Relaxed structures from a DFT study of interstitial H in amorphous In-Zn oxide (In:Zn = 1:1)

They can include metastable forms and reference structures, such as a clean host or a free molecule. Learned potentials proposed many of the starting structures, and made any amorphous part.

A periodic cell (HIn36O90Zn36, charge +1), relaxed in r2SCAN:
163
Lattice="12.6765 0 0 0 12.6765 0 0 0 12.6765" pbc="T T T"
O 12.611 1.522 0.118
O 11.903 4.97 0.099
O 11.545 9.179 0.132
Zn 12.544 10.915 0.091
Zn 1.782 1.817 0.523
O 8.637 5.044 0.577
Zn 7.045 10.277 0.786
O 0.919 7.456 0.878
In 1.11 5.309 0.951
O 5.656 6.646 0.982
In 4.394 4.965 1.099
Zn 10.404 5.041 1.375
Zn 7.639 6.48 1.377
O 3.491 9.822 1.425
O 9.681 0.403 1.636
Zn 11.633 1.001 1.691
Zn 11.926 8.075 1.743
Zn 2.434 8.219 1.742
O 8.881 9.715 1.72
O 4.958 1.21 1.774
O 12.274 11.719 1.829
In 4.041 11.903 1.79
O 2.373 0.503 1.884
O 7.551 2.41 1.938
O 1.766 3.326 1.874
O 10.962 3.191 1.964
O 6.185 11.337 2.106
Zn 6.793 0.604 2.249
O 10.441 6.831 2.18
In 10.319 11.15 2.45
O 3.379 6.504 2.528
Zn 9.421 2.211 2.613
Zn 5.227 7.459 2.641
Zn 3.401 2.323 2.656
O 4.805 3.891 2.869
O 0.38 5.64 2.888
Zn 1.039 12.493 2.991
O 7.478 7.019 3.232
O 11.226 9.291 3.193
In 0.115 3.463 3.308
In 9.229 8.321 3.304
Zn 6.802 3.438 3.395
O 12.451 1.374 3.562
O 1.703 8.6 3.557
Zn 11.345 6.187 3.837
O 5.043 8.802 3.908
Zn 3.247 9.72 3.886
O 4.005 11.563 4.047
In 6.354 10.553 4.07
O 6.792 0.107 4.235
In 1.94 6.407 4.152
Zn 0.159 9.679 4.195
O 8.59 2.679 4.347
O 10.235 12.024 4.36
O 3.377 1.877 4.532
Zn 4.594 4.907 4.49
O 11.36 4.411 4.562
O 8.258 9.745 4.625
O 0.86 11.481 4.616
O 1.421 4.212 4.944
O 6.477 4.615 4.898
In 4.941 0.708 4.967
O 9.876 7.036 4.954
In 7.901 6.172 5.16
In 11.891 0.333 5.328
O 3.732 6.264 5.517
In 8.127 1.049 5.599
O 0.447 6.909 5.56
In 10.015 3.529 5.774
O 2.958 9.474 5.946
In 9.597 10.825 5.924
In 4.735 8.232 5.996
In 2.474 11.597 6.038
In 2.183 2.704 6.08
O 12.28 9.339 6.057
O 5.943 10.081 6.093
Zn 0.08 5.103 6.178
O 1.116 0.907 6.273
O 10.19 1.53 6.265
Zn 11.056 7.85 6.27
O 6.33 1.961 6.422
O 6.733 7.387 6.386
Zn 1.356 8.466 6.521
O 8.621 4.802 6.664
Zn 7.655 9.063 6.732
Zn 6.808 3.89 6.808
O 4.367 12.565 6.842
O 3.92 3.449 6.932
O 8.117 12.085 6.929
O 11.065 11.928 7.057
O 9.555 9.129 7.159
O 11.387 4.26 7.264
Zn 12.198 10.484 7.546
In 3.815 5.433 7.656
In 6.097 11.361 7.67
O 1.615 5.556 7.781
O 1.311 11.356 7.794
In 4.809 1.827 7.959
O 11.388 7.008 8.043
O 4.463 7.482 7.999
H 1.492 4.623 8.089
O 5.919 5.006 8.137
Zn 9.932 5.493 8.118
In 9.841 0.597 8.223
O 1.293 2.981 8.158
In 1.009 0.727 8.376
O 1.66 8.537 8.508
In 6.553 7.107 8.555
O 6.725 9.447 8.65
O 8.461 2.119 8.666
Zn 0.538 6.96 8.752
O 8.607 6.762 8.944
O 3.054 1.274 8.991
In 12.064 3.37 9.01
In 10.139 8.292 9.14
O 11.717 1.266 9.171
Zn 3.537 8.584 9.255
O 11.79 9.914 9.369
O 6.068 12.207 9.534
In 1.236 10.327 9.722
O 5.516 2.322 9.848
O 3.57 4.841 9.795
Zn 7.205 1.148 9.867
O 10.556 4.596 9.865
O 3.414 10.501 9.918
O 9.027 12.382 9.945
Zn 9.25 3.143 10.058
In 2.42 3.124 10.174
Zn 10.457 11.043 10.232
In 5.706 4.402 10.265
O 1.202 12.452 10.322
O 9.133 9.577 10.383
In 7.223 10.574 10.443
In 3.349 12.582 10.505
O 6.279 6.464 10.551
O 7.787 4.219 10.739
O 0.731 6.709 10.68
O 0.454 3.377 10.796
Zn 11.671 5.798 11.045
Zn 2.704 6.283 10.984
Zn 12.313 0.69 11.067
In 8.469 6.18 11.084
O 10.343 7.219 11.098
O 3.724 7.92 11.136
O 3.096 1.865 11.739
O 9.778 2.369 11.849
Zn 0.394 8.243 11.836
O 1.357 9.973 11.818
O 11.151 11.968 11.772
O 7.185 1.28 11.925
Zn 5.767 7.688 11.934
O 5.889 9.634 11.953
In 3.714 9.895 11.994
In 9.219 0.29 12.153
O 8.224 11.134 12.24
Zn 11.581 3.105 12.349
O 4.288 12.078 12.278
In 5.119 1.605 12.354
O 5.573 3.727 12.443
In 9.537 8.975 12.388
O 2.79 5.079 12.488
O 7.921 7.685 12.526
In 7.786 3.238 12.65

A periodic cell (HIn36O90Zn36, net moment 1 μB), relaxed in r2SCAN:
163
Lattice="12.6765 0 0 0 12.6765 0 0 0 12.6765" pbc="T T T"
O 11.897 4.927 0.043
O 12.625 1.484 0.15
Zn 12.504 11 0.083
O 11.525 9.232 0.188
Zn 1.802 1.766 0.505
O 8.669 5.036 0.573
Zn 7.057 10.272 0.805
In 1.108 5.305 0.874
O 0.9 7.478 0.922
O 5.669 6.604 1.005
In 4.372 4.946 1.169
Zn 10.441 5.037 1.404
Zn 7.647 6.45 1.385
O 3.491 9.82 1.442
O 9.62 0.374 1.64
Zn 11.594 0.984 1.7
O 8.878 9.678 1.742
O 10.938 3.084 1.803
O 1.796 3.273 1.849
Zn 11.924 8.11 1.805
Zn 2.46 8.2 1.753
O 12.22 11.722 1.848
In 4.033 11.883 1.821
O 2.349 0.444 1.89
O 4.951 1.189 1.857
O 7.522 2.42 1.924
O 6.185 11.329 2.122
O 10.468 6.827 2.209
Zn 6.822 0.593 2.276
O 3.361 6.504 2.484
In 10.29 11.129 2.484
Zn 9.398 2.234 2.609
Zn 3.372 2.318 2.674
Zn 5.245 7.366 2.712
O 0.413 5.529 2.787
O 4.779 3.872 2.954
Zn 1.008 12.443 3.003
O 7.455 6.995 3.237
In 0.094 3.442 3.262
In 9.234 8.282 3.34
O 11.224 9.298 3.289
Zn 6.77 3.435 3.413
O 12.445 1.359 3.568
O 1.724 8.548 3.589
Zn 11.381 6.158 3.884
O 5.055 8.79 3.909
Zn 3.25 9.671 3.925
In 1.898 6.368 4.12
In 6.364 10.527 4.079
O 3.966 11.529 4.069
O 11.073 4.284 4.192
O 6.778 0.082 4.255
O 8.546 2.647 4.335
Zn 0.183 9.555 4.328
O 10.185 12.047 4.37
O 3.348 1.861 4.549
O 8.26 9.743 4.619
O 0.821 11.423 4.632
Zn 4.539 4.623 4.778
In 4.908 0.664 4.938
O 1.332 4.22 4.952
O 6.491 4.591 4.954
O 9.804 7.037 5.008
In 7.89 6.151 5.179
O 0.048 6.77 5.188
In 11.866 0.324 5.33
O 3.737 6.282 5.441
In 8.107 1.059 5.611
In 10.041 3.536 5.725
In 9.549 10.84 5.929
In 4.763 8.207 5.989
O 2.984 9.437 6.008
In 2.445 11.555 6.045
In 2.111 2.703 6.058
O 5.961 10.079 6.108
O 1.096 0.877 6.25
O 12.539 9.161 6.225
O 10.18 1.535 6.271
Zn 11.147 7.777 6.253
O 6.307 1.991 6.394
Zn 0.258 5.233 6.36
O 6.745 7.391 6.411
O 3.917 3.594 6.708
O 8.653 4.776 6.696
Zn 1.557 8.303 6.791
Zn 7.673 9.058 6.783
O 4.352 12.572 6.832
Zn 6.854 3.906 6.871
O 8.092 12.103 6.948
O 11.061 11.886 7.042
O 11.443 4.296 7.144
O 9.593 9.138 7.148
O 1.683 6.259 7.367
Zn 12.217 10.454 7.544
In 3.686 5.519 7.636
In 6.062 11.377 7.682
O 1.321 11.365 7.82
In 4.77 1.939 7.853
O 4.468 7.534 8.026
O 1.341 2.984 8.091
O 5.855 5.024 8.131
Zn 9.955 5.519 8.091
O 11.412 7.015 8.092
In 9.832 0.595 8.222
In 1.024 0.745 8.359
O 8.424 2.106 8.65
In 6.534 7.096 8.565
O 6.741 9.488 8.662
O 1.65 8.575 8.789
O 3.088 1.315 8.938
In 12.117 3.421 8.926
O 8.598 6.783 8.948
Zn 0.605 6.899 8.899
O 11.706 1.302 9.087
In 10.152 8.316 9.133
H 0.434 5.236 9.242
Zn 3.571 8.622 9.321
O 11.785 9.952 9.389
O 5.996 12.223 9.563
O 5.498 2.39 9.741
O 3.493 4.889 9.744
O 10.551 4.573 9.805
In 1.228 10.413 9.79
Zn 7.14 1.181 9.85
O 8.977 12.362 9.929
Zn 9.231 3.153 10.016
O 3.44 10.536 9.959
In 2.419 3.125 10.135
Zn 10.449 11.065 10.233
In 5.672 4.425 10.26
O 1.269 12.529 10.318
O 9.14 9.578 10.402
In 3.476 12.62 10.447
In 7.239 10.606 10.452
O 6.254 6.473 10.567
O 7.768 4.231 10.726
O 0.439 3.117 10.76
O 0.748 6.75 10.851
Zn 12.368 0.817 11.018
Zn 11.636 5.791 11.019
Zn 2.749 6.322 11.028
In 8.457 6.188 11.079
O 10.338 7.22 11.103
O 3.755 7.948 11.207
O 3.131 1.875 11.714
O 11.176 12.061 11.708
O 9.734 2.356 11.803
O 7.142 1.294 11.903
Zn 0.393 8.328 11.915
O 1.349 10.05 11.878
Zn 5.767 7.692 11.984
O 5.906 9.649 11.969
In 3.729 9.943 12.025
In 9.21 0.297 12.145
O 8.238 11.136 12.261
O 4.299 12.113 12.304
In 5.107 1.607 12.449
Zn 11.516 3.043 12.409
In 9.535 8.96 12.402
O 5.555 3.729 12.459
O 2.817 5.053 12.471
O 7.916 7.673 12.535
In 7.779 3.246 12.636

A periodic cell (HIn36O90Zn36, net moment 1 μB), relaxed in HSE06:
163
Lattice="12.6765 0 0 0 12.6765 0 0 0 12.6765" pbc="T T T"
O 12.598 1.511 0.106
O 11.893 4.964 0.103
O 11.541 9.139 0.147
Zn 12.511 10.894 0.095
Zn 1.773 1.786 0.518
O 8.636 5.029 0.603
Zn 7.058 10.289 0.802
In 1.1 5.284 0.942
O 0.947 7.449 0.933
O 5.653 6.649 1
In 4.408 4.974 1.116
Zn 10.407 5.043 1.41
Zn 7.64 6.476 1.374
O 3.47 9.817 1.46
O 9.661 0.381 1.637
Zn 11.611 0.98 1.68
O 8.918 9.69 1.708
O 4.941 1.204 1.778
Zn 11.93 8.062 1.773
Zn 2.475 8.167 1.824
O 12.249 11.705 1.827
In 4.035 11.901 1.809
O 2.359 0.471 1.882
O 7.527 2.42 1.932
O 10.947 3.15 1.925
O 1.753 3.285 1.861
O 6.179 11.33 2.129
O 10.466 6.812 2.247
Zn 6.777 0.61 2.264
In 10.318 11.131 2.462
Zn 9.389 2.206 2.609
Zn 3.374 2.316 2.674
O 3.442 6.479 2.651
Zn 5.299 7.452 2.699
O 4.788 3.885 2.864
O 0.419 5.564 2.859
Zn 1.012 12.471 2.985
O 7.462 7.05 3.223
O 11.244 9.286 3.232
In 0.101 3.441 3.289
In 9.247 8.316 3.325
Zn 6.767 3.452 3.408
O 12.441 1.361 3.56
O 1.737 8.571 3.649
Zn 11.385 6.19 3.915
O 5.061 8.826 3.943
Zn 3.272 9.737 3.914
In 6.372 10.565 4.09
O 3.984 11.6 4.054
In 1.857 6.418 4.207
O 6.781 0.118 4.251
O 8.532 2.686 4.341
Zn 0.167 9.64 4.263
Zn 4.549 5.03 4.407
O 10.259 11.998 4.355
O 11.282 4.328 4.489
O 3.35 1.858 4.553
O 8.273 9.776 4.588
O 0.847 11.472 4.627
O 6.427 4.701 4.875
In 4.935 0.721 4.972
O 1.382 4.186 4.958
O 9.804 7.067 4.995
In 7.883 6.205 5.166
In 11.87 0.338 5.317
O 0.082 6.77 5.332
In 8.071 1.091 5.629
O 3.668 6.309 5.552
In 9.963 3.525 5.758
In 9.533 10.868 5.914
In 4.762 8.256 6.018
O 3.07 9.601 5.99
In 2.467 11.708 6.011
In 2.177 2.709 6.087
Zn 0.003 5.021 6.144
O 5.996 10.094 6.116
O 10.142 1.528 6.247
O 12.425 9.279 6.164
O 1.111 0.901 6.282
Zn 11.142 7.799 6.262
O 6.293 2.01 6.407
O 6.733 7.407 6.414
O 8.587 4.801 6.65
Zn 6.746 3.945 6.772
Zn 1.514 8.858 6.775
Zn 7.678 9.063 6.806
O 8.09 12.115 6.934
O 4.377 12.596 6.852
O 3.878 3.467 6.971
O 11.032 11.947 7.033
O 9.591 9.18 7.162
O 11.332 4.22 7.261
Zn 12.114 10.511 7.574
In 3.785 5.457 7.657
O 1.578 5.593 7.735
In 6.091 11.377 7.683
O 1.301 11.322 7.784
In 4.783 1.849 7.953
H 1.452 4.664 8.035
O 4.449 7.508 8.013
O 1.27 2.99 8.139
O 5.879 5.031 8.145
Zn 9.909 5.483 8.117
O 11.374 7.003 8.079
In 9.826 0.612 8.221
In 1.004 0.716 8.375
In 6.53 7.1 8.567
O 8.454 2.111 8.687
O 1.694 8.531 8.655
O 6.717 9.44 8.675
Zn 0.526 6.962 8.776
O 8.586 6.772 8.942
O 3.033 1.27 8.996
In 12.054 3.359 9.005
O 11.716 1.26 9.149
In 10.121 8.292 9.136
Zn 3.6 8.613 9.328
O 11.787 9.915 9.392
O 6.084 12.18 9.553
O 5.506 2.339 9.82
O 3.541 4.845 9.797
In 1.223 10.352 9.761
Zn 7.182 1.145 9.875
O 10.553 4.577 9.854
O 9.048 12.391 9.943
O 3.401 10.522 9.966
In 2.404 3.117 10.146
Zn 9.229 3.147 10.077
Zn 10.435 11.036 10.247
In 5.688 4.402 10.264
O 1.192 12.459 10.317
O 9.124 9.562 10.401
In 7.205 10.555 10.465
In 3.331 12.598 10.528
O 6.259 6.463 10.554
O 0.721 6.696 10.706
O 0.455 3.368 10.775
O 7.77 4.236 10.755
Zn 11.65 5.783 11.048
Zn 2.7 6.284 11.002
Zn 12.29 0.691 11.057
In 8.444 6.188 11.075
O 10.315 7.201 11.088
O 3.724 7.929 11.192
O 3.098 1.872 11.726
O 1.347 9.975 11.835
O 11.139 11.966 11.779
O 7.157 1.295 11.928
O 9.747 2.355 11.857
Zn 0.433 8.227 11.886
Zn 5.748 7.684 11.955
O 5.881 9.636 11.975
In 3.705 9.91 12.038
In 9.202 0.287 12.155
O 8.208 11.145 12.233
O 4.25 12.075 12.3
In 5.104 1.619 12.38
Zn 11.537 3.091 12.406
O 5.558 3.734 12.438
In 9.545 8.94 12.387
O 2.804 5.126 12.538
O 7.923 7.673 12.519
In 7.769 3.244 12.656

A periodic cell (HIn36O90Zn36, charge -1), relaxed in r2SCAN:
163
Lattice="12.6765 0 0 0 12.6765 0 0 0 12.6765" pbc="T T T"
Zn 12.515 11.046 0.081
O 12.617 1.464 0.234
O 11.538 9.264 0.2
Zn 1.795 1.774 0.517
O 8.677 5.027 0.545
Zn 7.092 10.267 0.8
In 1.097 5.36 0.85
O 5.669 6.598 1.004
O 0.907 7.521 0.986
In 4.357 4.944 1.176
Zn 10.464 5.062 1.339
Zn 7.646 6.433 1.363
O 3.528 9.816 1.437
O 9.61 0.373 1.652
Zn 11.571 0.971 1.748
O 8.895 9.651 1.712
O 10.929 3.115 1.787
Zn 11.93 8.141 1.827
Zn 2.489 8.218 1.785
In 4.055 11.878 1.818
O 2.365 0.435 1.896
O 4.964 1.187 1.865
O 7.526 2.428 1.92
O 1.819 3.281 1.856
O 12.219 11.705 1.871
O 6.218 11.333 2.11
O 10.472 6.834 2.182
Zn 6.847 0.591 2.27
O 3.365 6.501 2.496
In 10.284 11.113 2.475
Zn 9.401 2.276 2.61
Zn 3.374 2.309 2.679
Zn 5.253 7.358 2.717
O 0.408 5.522 2.771
O 4.777 3.866 2.961
Zn 1.014 12.444 3.002
In 0.103 3.447 3.248
O 7.453 6.976 3.221
In 9.225 8.272 3.328
O 11.219 9.294 3.314
Zn 6.762 3.433 3.413
O 12.447 1.364 3.578
O 1.747 8.553 3.624
Zn 11.365 6.136 3.864
O 5.059 8.783 3.914
Zn 3.258 9.685 3.966
O 4.031 11.516 4.048
In 1.888 6.364 4.13
In 6.349 10.537 4.075
O 11.065 4.263 4.175
O 6.78 0.095 4.253
O 8.533 2.659 4.335
Zn 0.192 9.555 4.339
O 10.202 12.038 4.357
O 3.327 1.843 4.555
O 8.259 9.759 4.573
O 0.85 11.42 4.633
Zn 4.532 4.624 4.781
In 4.906 0.668 4.935
O 1.328 4.231 4.952
O 6.483 4.592 4.955
O 9.794 7.032 4.992
In 7.887 6.145 5.176
O 0.019 6.758 5.165
In 11.862 0.322 5.333
O 3.748 6.289 5.433
In 8.091 1.073 5.62
In 10.048 3.535 5.728
In 9.533 10.841 5.907
In 4.77 8.201 5.992
O 3.003 9.46 6.036
In 2.092 2.709 6.062
O 5.978 10.071 6.112
In 2.432 11.566 6.086
Zn 11.155 7.774 6.23
O 12.56 9.154 6.231
O 1.084 0.877 6.255
O 10.161 1.525 6.252
O 6.281 1.991 6.388
Zn 0.258 5.256 6.391
O 6.752 7.388 6.413
O 3.906 3.598 6.699
O 8.643 4.769 6.691
Zn 1.578 8.3 6.823
Zn 7.671 9.056 6.813
O 4.343 12.565 6.827
Zn 6.843 3.906 6.872
O 8.08 12.098 6.934
O 11.051 11.873 7.027
O 11.435 4.295 7.134
O 9.588 9.147 7.134
O 1.691 6.288 7.35
Zn 12.21 10.447 7.544
In 3.661 5.524 7.634
In 6.058 11.373 7.685
O 1.296 11.382 7.838
In 4.746 1.943 7.854
O 4.475 7.534 8.028
O 1.339 2.987 8.089
O 5.838 5.016 8.129
Zn 9.956 5.513 8.084
O 11.39 7.023 8.06
In 9.83 0.591 8.213
In 0.984 0.768 8.372
O 8.382 2.076 8.622
In 6.531 7.079 8.57
O 6.751 9.488 8.669
O 1.669 8.591 8.8
O 3.074 1.305 8.939
O 8.595 6.792 8.939
Zn 0.577 6.879 8.914
O 11.672 1.334 9.037
In 12.126 3.485 8.964
In 10.157 8.317 9.124
Zn 3.574 8.626 9.324
H 0.221 5.202 9.39
O 11.785 9.95 9.388
O 6.007 12.213 9.56
O 5.475 2.385 9.741
O 3.481 4.882 9.747
Zn 7.117 1.176 9.849
O 10.45 4.561 9.808
In 1.229 10.407 9.802
O 8.985 12.348 9.918
Zn 9.199 3.114 9.991
O 3.451 10.546 9.963
In 2.397 3.122 10.134
Zn 10.469 11.072 10.245
In 5.649 4.42 10.266
O 1.256 12.521 10.32
O 9.163 9.574 10.414
In 7.267 10.614 10.451
In 3.439 12.626 10.465
O 6.266 6.452 10.565
O 7.737 4.196 10.717
O 0.435 2.893 10.768
Zn 11.732 5.791 10.914
O 0.812 6.844 10.905
Zn 12.405 0.884 11.032
In 8.504 6.133 11.049
Zn 2.74 6.349 11.02
O 10.376 7.193 11.083
O 3.801 7.954 11.205
O 3.128 1.875 11.724
O 11.2 12.102 11.692
O 9.728 2.35 11.798
O 7.133 1.289 11.899
O 1.377 10.102 11.904
Zn 5.796 7.684 11.973
Zn 0.437 8.375 11.958
O 5.941 9.646 11.969
In 3.763 9.943 12.021
In 9.226 0.302 12.142
O 8.249 11.159 12.258
O 4.311 12.116 12.304
Zn 11.519 3.021 12.425
In 9.574 8.897 12.387
In 5.102 1.604 12.454
O 5.543 3.725 12.471
O 2.813 5.069 12.469
O 7.939 7.634 12.503
In 7.774 3.237 12.628
O 11.919 4.919 12.649

A periodic cell (HIn36O90Zn36, charge -1), relaxed in HSE06:
163
Lattice="12.6765 0 0 0 12.6765 0 0 0 12.6765" pbc="T T T"
Zn 12.507 11.03 0.073
O 12.615 1.472 0.228
O 11.544 9.235 0.185
Zn 1.791 1.778 0.529
O 8.664 5 0.578
Zn 7.116 10.287 0.789
In 1.092 5.355 0.869
O 5.671 6.601 1.014
O 0.922 7.51 0.995
In 4.369 4.955 1.179
Zn 10.456 5.057 1.348
Zn 7.645 6.426 1.365
O 3.529 9.822 1.401
O 9.637 0.361 1.646
Zn 11.587 0.956 1.746
O 8.934 9.648 1.673
O 4.956 1.182 1.832
O 10.932 3.112 1.812
Zn 11.935 8.13 1.82
Zn 2.501 8.221 1.797
In 4.061 11.871 1.801
O 2.379 0.429 1.898
O 7.523 2.418 1.919
O 1.808 3.272 1.872
O 12.236 11.69 1.869
O 6.226 11.325 2.114
O 10.477 6.83 2.193
Zn 6.818 0.592 2.279
O 3.379 6.503 2.519
In 10.306 11.103 2.467
Zn 9.393 2.249 2.607
Zn 3.378 2.303 2.687
Zn 5.257 7.357 2.734
O 0.422 5.514 2.785
O 4.783 3.872 2.949
Zn 1.021 12.446 3.008
O 7.476 6.991 3.225
In 0.099 3.445 3.26
In 9.237 8.285 3.32
O 11.234 9.288 3.302
Zn 6.769 3.436 3.415
O 12.453 1.362 3.587
O 1.766 8.555 3.634
Zn 11.363 6.132 3.88
O 5.067 8.784 3.934
Zn 3.267 9.695 3.996
O 4.065 11.51 4.015
In 1.889 6.372 4.128
In 6.348 10.54 4.074
O 11.074 4.259 4.193
O 6.76 0.114 4.265
O 8.525 2.657 4.341
Zn 0.2 9.56 4.342
O 10.257 12.004 4.345
O 8.273 9.796 4.522
O 3.347 1.852 4.569
O 0.895 11.416 4.64
Zn 4.536 4.642 4.768
In 4.882 0.634 4.941
O 6.487 4.622 4.943
O 1.329 4.215 4.958
O 9.791 7.056 4.99
In 7.893 6.168 5.177
O 0.034 6.758 5.166
In 11.86 0.324 5.332
O 3.743 6.294 5.439
In 8.054 1.104 5.639
In 10.047 3.532 5.73
In 9.513 10.862 5.888
In 4.781 8.204 6
In 2.092 2.7 6.06
O 3.02 9.472 6.054
O 5.994 10.076 6.111
In 2.413 11.553 6.129
O 10.141 1.523 6.237
Zn 11.162 7.784 6.233
O 12.567 9.161 6.234
O 1.076 0.877 6.26
O 6.261 2.005 6.405
Zn 0.267 5.249 6.386
O 6.758 7.394 6.42
O 3.887 3.595 6.724
O 8.644 4.776 6.669
Zn 1.583 8.303 6.826
O 4.327 12.55 6.824
Zn 6.829 3.93 6.856
Zn 7.67 9.057 6.858
O 8.069 12.108 6.904
O 11.037 11.883 7.01
O 11.434 4.291 7.13
O 9.585 9.184 7.134
O 1.696 6.287 7.361
Zn 12.179 10.45 7.544
In 3.653 5.525 7.639
In 6.072 11.372 7.675
In 4.724 1.942 7.853
O 1.268 11.392 7.851
O 4.475 7.534 8.021
O 1.34 2.97 8.081
O 5.824 5.026 8.13
Zn 9.957 5.51 8.085
O 11.369 7.036 8.065
In 9.839 0.6 8.204
In 0.971 0.777 8.371
O 8.399 2.071 8.631
In 6.517 7.067 8.568
O 6.751 9.485 8.676
O 1.668 8.604 8.797
O 3.07 1.288 8.949
O 8.579 6.801 8.934
Zn 0.563 6.894 8.908
O 11.672 1.347 9.018
In 12.133 3.491 8.954
In 10.136 8.322 9.123
Zn 3.567 8.631 9.321
H 0.214 5.19 9.388
O 11.776 9.94 9.386
O 6.061 12.197 9.532
O 5.475 2.398 9.712
Zn 7.112 1.179 9.839
O 10.451 4.542 9.794
O 3.476 4.863 9.755
In 1.216 10.404 9.796
O 9.027 12.346 9.898
Zn 9.195 3.109 10.013
O 3.436 10.565 9.97
In 2.393 3.108 10.112
In 5.649 4.414 10.261
Zn 10.47 11.062 10.262
O 1.226 12.518 10.311
O 9.164 9.562 10.447
In 7.274 10.613 10.447
In 3.363 12.63 10.502
O 6.258 6.443 10.555
O 0.447 2.886 10.745
O 7.732 4.205 10.732
Zn 11.731 5.771 10.916
O 0.812 6.836 10.893
Zn 12.391 0.897 11.026
In 8.487 6.132 11.029
Zn 2.736 6.34 11.032
O 10.358 7.165 11.067
O 3.8 7.956 11.196
O 3.126 1.879 11.718
O 11.198 12.106 11.702
O 9.717 2.345 11.817
O 7.116 1.319 11.885
O 1.368 10.1 11.881
Zn 5.799 7.676 11.971
Zn 0.467 8.363 11.965
O 5.955 9.637 11.962
In 3.79 9.944 12.001
In 9.234 0.308 12.135
O 8.203 11.224 12.231
O 4.3 12.118 12.29
In 5.098 1.61 12.439
In 9.597 8.834 12.383
Zn 11.502 3.02 12.462
O 5.529 3.728 12.463
O 2.813 5.098 12.512
O 7.95 7.606 12.494
In 7.757 3.237 12.634
O 11.926 4.916 12.662

A periodic cell (HIn36O90Zn36, charge +1), relaxed in r2SCAN:
163
Lattice="12.6765 0 0 0 12.6765 0 0 0 12.6765" pbc="T T T"
O 12.64 1.483 0.076
O 11.907 4.935 0.079
Zn 12.509 10.927 0.098
O 11.547 9.173 0.152
Zn 1.814 1.772 0.472
O 8.68 5.027 0.576
Zn 7.048 10.259 0.808
In 1.121 5.287 0.899
O 0.924 7.457 0.905
O 5.696 6.581 1.02
In 4.391 4.932 1.188
Zn 10.446 5.019 1.402
Zn 7.663 6.437 1.392
O 3.464 9.833 1.501
O 9.62 0.385 1.624
Zn 11.601 1.009 1.646
O 8.898 9.693 1.722
O 10.969 3.078 1.822
O 1.779 3.269 1.844
Zn 11.944 8.079 1.773
Zn 2.454 8.181 1.773
O 12.217 11.737 1.82
In 4.051 11.903 1.828
O 2.366 0.472 1.872
O 4.979 1.193 1.885
O 7.537 2.426 1.937
O 6.198 11.323 2.133
O 10.483 6.816 2.217
Zn 6.865 0.58 2.26
O 3.415 6.512 2.492
In 10.29 11.152 2.47
Zn 9.416 2.234 2.611
Zn 3.351 2.305 2.691
Zn 5.292 7.373 2.715
O 0.448 5.56 2.833
O 4.753 3.852 2.996
Zn 1.001 12.472 2.955
O 7.486 7.01 3.24
In 0.1 3.442 3.263
In 9.255 8.296 3.307
O 11.249 9.299 3.254
Zn 6.777 3.447 3.409
O 12.452 1.357 3.558
O 1.748 8.515 3.644
Zn 11.391 6.17 3.884
O 5.085 8.787 3.921
Zn 3.289 9.683 3.867
In 2.014 6.312 4.111
In 6.386 10.531 4.087
O 3.989 11.573 4.06
O 6.841 0.086 4.246
Zn 0.206 9.612 4.248
O 8.585 2.676 4.339
O 11.145 4.316 4.257
O 10.175 12.07 4.352
O 3.305 1.767 4.557
O 8.295 9.749 4.582
O 0.822 11.436 4.588
Zn 4.559 4.608 4.834
In 4.992 0.734 4.9
O 1.37 4.193 4.947
O 6.511 4.615 4.939
O 9.843 7.056 4.993
In 7.904 6.175 5.174
O 0.165 6.679 5.231
In 11.864 0.32 5.305
O 3.735 6.282 5.493
In 8.14 1.088 5.609
In 10.057 3.541 5.736
H 0.202 7.567 5.654
In 9.484 10.882 5.905
In 2.516 11.735 5.901
In 4.783 8.211 5.996
O 3.123 9.613 5.952
In 2.133 2.68 6.074
O 6.019 10.084 6.121
O 1.125 0.833 6.239
O 12.521 9.055 6.176
O 10.212 1.536 6.282
O 6.336 2.026 6.356
Zn 0.33 5.09 6.433
O 6.774 7.401 6.431
Zn 10.854 7.898 6.385
O 3.939 3.582 6.686
O 8.67 4.804 6.686
O 4.412 12.626 6.795
Zn 6.877 3.927 6.86
Zn 7.646 9.081 6.897
Zn 1.672 9.035 6.982
O 11.051 11.867 7.005
O 8.084 12.139 6.964
O 11.439 4.266 7.184
O 9.568 9.209 7.214
Zn 12.136 10.42 7.526
In 3.665 5.495 7.683
O 1.612 5.817 7.668
O 1.34 11.226 7.711
In 6.047 11.405 7.685
In 4.805 1.954 7.842
O 4.474 7.525 8.025
O 1.319 2.873 8.093
O 5.856 4.998 8.135
Zn 9.957 5.49 8.114
O 11.386 7.023 8.077
In 9.845 0.591 8.228
In 1.058 0.666 8.341
In 6.534 7.032 8.566
O 8.447 2.109 8.651
O 6.701 9.511 8.694
Zn 0.587 6.974 8.786
O 1.741 8.58 8.812
O 3.123 1.277 8.912
In 12.124 3.359 8.934
O 8.603 6.77 8.961
O 11.74 1.233 9.12
In 10.16 8.269 9.229
Zn 3.671 8.604 9.387
O 11.801 9.926 9.378
O 5.957 12.233 9.582
O 5.525 2.376 9.733
O 10.594 4.562 9.805
O 3.547 4.841 9.793
In 1.252 10.407 9.811
Zn 7.156 1.182 9.857
O 8.981 12.354 9.923
Zn 9.25 3.152 10.026
O 3.462 10.516 9.983
In 2.422 3.096 10.114
Zn 10.435 11.039 10.222
In 5.675 4.403 10.289
O 1.308 12.494 10.281
O 9.128 9.568 10.425
In 3.596 12.601 10.41
In 7.205 10.595 10.477
O 6.258 6.461 10.578
O 0.465 3.338 10.745
O 7.78 4.218 10.732
O 0.726 6.698 10.728
Zn 12.36 0.687 11.015
Zn 11.676 5.756 11.025
Zn 2.706 6.28 11.01
In 8.448 6.174 11.107
O 10.34 7.179 11.132
O 3.737 7.917 11.252
O 3.15 1.856 11.691
O 11.16 11.985 11.728
O 9.763 2.351 11.803
O 7.151 1.292 11.909
Zn 0.421 8.249 11.865
O 1.359 10.001 11.883
Zn 5.745 7.667 11.999
O 5.88 9.625 11.993
In 9.209 0.29 12.135
In 3.705 9.929 12.067
Zn 11.571 3.062 12.34
O 8.199 11.153 12.258
O 4.315 12.101 12.32
In 9.542 8.946 12.417
In 5.113 1.604 12.473
O 5.573 3.715 12.482
O 2.834 5.067 12.505
In 7.797 3.233 12.643
O 7.918 7.671 12.551
